Computed properties of KAlSeTe (I212121)

This crystal was built from AgAlSeTe (I212121; itself a constructed crystal) by replacing Ag by K.

We optimised the atoms and lattice with plane-wave r2SCAN in our DFT code, keeping the symmetry. We then ran the hybrid HSE06 (our DFT code) on the result. For comparison we relaxed it with PBEsol (our DFT code).

Computing times, on virtual CPUs of a shared Intel Xeon server
Method | k-points | One run
r2SCAN (our DFT code) | 5×5×5 | 2.5 min on 1 CPU
PBEsol (our DFT code) | 5×5×5 | 2.4 min on 1 CPU
r2SCAN+D4 (VASP) | 5×5×5 | not given
HSE06 (our DFT code) | 3×3×3 | 2.6 min on 1 CPU
DD-r2SCANH (our DFT code) | 3×3×3 | 2.3 min on 2 CPUs
One run is the wall time to compute the 8-atom cell from scratch, at fixed geometry with those k-points, plus any analysis of its bands, orbitals and charges, which differs between methods. One run of DD-r2SCANH (our DFT code) leaves out the run for its permittivity.

The cell's proportions changed by 55% as it relaxed. Spin-orbit coupling is left out of the properties listed below, though the crystal holds Te.

The crystal is orthorhombic (I212121). Its primitive cell in POSCAR format:
KAlSeTe
1.0
-3.6511 3.8137 4.6968
3.6511 -3.8137 4.6968
3.6511 3.8137 -4.6968
Al Se K Te
2 2 2 2
Direct
0.3623 0.6123 0.75
0.1377 0.8877 0.25
0.4016 0.25 0.6516
0.0984 0.75 0.8484
0.8352 0.0852 0.75
0.6648 0.4148 0.25
0.75 0.9215 0.1715
0.25 0.5785 0.3285

K has 2 Se at 3.32 and 2 Te at 3.43 Å; Al has 2 Se at 2.40 and 2 Te at 2.62 Å.

Property | r2SCAN | HSE06 | PBEsol
Band gap (eV) | 3.08 | 3.36 | 2.37
Formation energy (eV/atom) | −1.103 | n/a | −0.889
Volume per atom (Å³) | 32.70 | n/a | 31.84
Mean static permittivity | 8.6 | n/a | 9.7
Bulk modulus (GPa) | n/a | n/a | 23
Harmonic-mean electron mass (m_e) | 0.280 | n/a | 0.243

In r2SCAN the gap is direct; the valence edge is mainly Te p and Se p.

At 0 K, r2SCAN finds no imaginary vibration at the zone centre, though the machine-learned potential PET-MAD-S 1.6 finds it unstable, with imaginary vibration in a supercell of 64 atoms (down to 26i cm⁻¹).